Relaxed surfaces of SrBa2Na6Te6 (R-3)

Miller indices refer to the conventional cell with roughly a = 8.7 Å, c = 24.4 Å. A slab's termination, or an adsorbate's site, needn't be the most stable one. Unless it was free, the lattice is the bulk crystal's, which may come from another functional.

A (2-1-13) slab (6 Ba, 18 Na, 3 Sr and 18 Te atoms), relaxed in PBEsol:
45
Lattice="9.4823 0 0 3.9363 14.438 0 0 0 25.7244" pbc="T T F"
Na 1.677 2.111 8
Na 4.336 11.802 8.029
Na 3.004 6.898 8.106
Te 5.239 8.926 8.614
Te 3.957 4.022 8.668
Te 6.637 13.762 8.659
Ba 6.859 5.877 9.138
Ba 8.188 10.7 9.129
Sr 5.522 1.084 9.264
Te 8.407 2.812 9.348
Te 11.082 12.569 9.352
Te 9.795 7.656 9.474
Na 12.028 9.686 10.141
Na 9.437 0.035 10.159
Na 10.7 4.776 10.169
Na 4.288 4.042 11.728
Na 5.577 8.807 11.687
Na 6.924 13.597 11.724
Te 5.204 1.175 12.496
Te 6.589 6.01 12.512
Te 7.873 10.721 12.497
Ba 8.168 2.94 12.866
Sr 9.482 7.756 12.862
Ba 10.797 12.571 12.859
Te 1.609 4.79 13.228
Te 2.893 9.501 13.212
Te 4.279 14.336 13.229
Na 2.558 1.914 14
Na 3.905 6.704 14.037
Na 5.194 11.469 13.996
Na 5.591 1.038 15.566
Na 6.937 5.825 15.583
Na 8.265 10.735 15.556
Te 9.169 7.855 16.251
Te 7.883 2.942 16.373
Te 10.557 12.699 16.376
Sr 3.961 14.428 16.46
Ba 10.777 4.811 16.596
Ba 12.105 9.634 16.587
Te 2.845 1.749 17.065
Te 4.243 6.586 17.11
Te 5.525 11.49 17.056
Na 6.478 8.613 17.618
Na 5.147 3.709 17.695
Na 7.805 13.4 17.724

A (0001) slab (4 Ba, 12 Na, 2 Sr and 12 Te atoms), relaxed in PBEsol:
30
Lattice="8.64 0 0 -4.32 7.4825 0 0 0 29.8806" pbc="T T F"
Na 5.726 0.001 8.035
Na 1.458 2.523 8.035
Na 5.776 4.958 8.035
Te -1.407 2.441 8.995
Te 2.91 5.044 8.995
Te -1.503 7.48 8.995
Sr 0 0 10.911
Ba 4.32 2.494 10.916
Ba 0 4.988 10.917
Te 5.83 0.009 12.803
Te 1.413 2.43 12.803
Te 5.718 5.044 12.803
Na -1.446 2.539 13.915
Na 2.844 4.961 13.915
Na -1.398 7.465 13.915
Na 5.796 0.027 15.966
Na 1.446 2.45 15.966
Na 5.718 5.006 15.966
Te -1.413 2.559 17.078
Te 2.81 4.98 17.078
Te -1.398 7.427 17.078
Ba 0 0 18.964
Ba 4.32 2.494 18.964
Sr 0 4.988 18.97
Te 1.407 2.548 20.886
Te -2.817 4.99 20.886
Te 1.41 7.427 20.886
Na 2.864 0.03 21.845
Na 7.182 2.465 21.845
Na 2.914 4.987 21.845

A (2-1-16) slab (8 Ba, 24 Na, 4 Sr and 24 Te atoms), relaxed in PBEsol:
60
Lattice="12.8282 0 0 -5.8192 13.7872 0 0 0 25.5018" pbc="T T F"
Te 1.09 3.094 8.005
Te -0.781 7.788 8.047
Te -2.844 12.414 8.005
Na 1.671 6.061 8.119
Na -0.32 10.75 8.12
Na 3.627 1.534 8.167
Ba -1.906 4.607 8.431
Ba -3.847 9.205 8.42
Sr 0.044 0.023 8.59
Na 3.325 12.22 8.644
Te 9.772 1.348 8.725
Te 7.73 5.978 8.682
Na 5.262 7.699 8.679
Te 5.859 10.657 8.703
Na 7.266 3.018 8.761
Te 3.105 6.789 10.748
Te 1.194 11.285 10.747
Te 5.133 2.152 10.854
Na 7.754 0.507 11.016
Na 5.755 5.169 10.993
Na 3.857 9.775 10.983
Ba 1.945 3.526 11.303
Sr -0.012 8.118 11.251
Ba -1.941 12.718 11.302
Na 10.932 1.952 11.516
Na 8.983 6.481 11.473
Na 7.103 11.091 11.493
Te -1.171 4.977 11.736
Te -3.078 9.463 11.722
Te 0.724 0.316 11.763
Te 5.095 10.261 13.739
Te 8.897 1.115 13.78
Te 6.99 5.601 13.766
Na 9.665 4.096 14.029
Na 7.716 8.626 13.986
Na 5.725 13.273 14.009
Ba 3.874 7.052 14.199
Ba 1.941 11.647 14.199
Sr 5.831 2.46 14.251
Na 1.962 0.802 14.519
Na 0.064 5.409 14.509
Na -1.934 10.071 14.486
Te 0.686 8.426 14.648
Te 2.715 3.789 14.753
Te -1.194 13.08 14.755
Na -1.447 7.56 16.74
Na 0.558 2.879 16.823
Te -1.911 4.599 16.82
Te 8.876 9.229 16.777
Te 6.969 13.708 16.799
Sr 5.775 10.555 16.912
Na -3.325 12.145 16.858
Ba 9.666 1.373 17.082
Ba 7.725 5.971 17.071
Na 2.192 9.044 17.335
Na 4.148 4.516 17.383
Na 0.32 13.615 17.382
Te 6.6 2.79 17.455
Te 4.73 7.484 17.497
Te 2.844 11.951 17.497
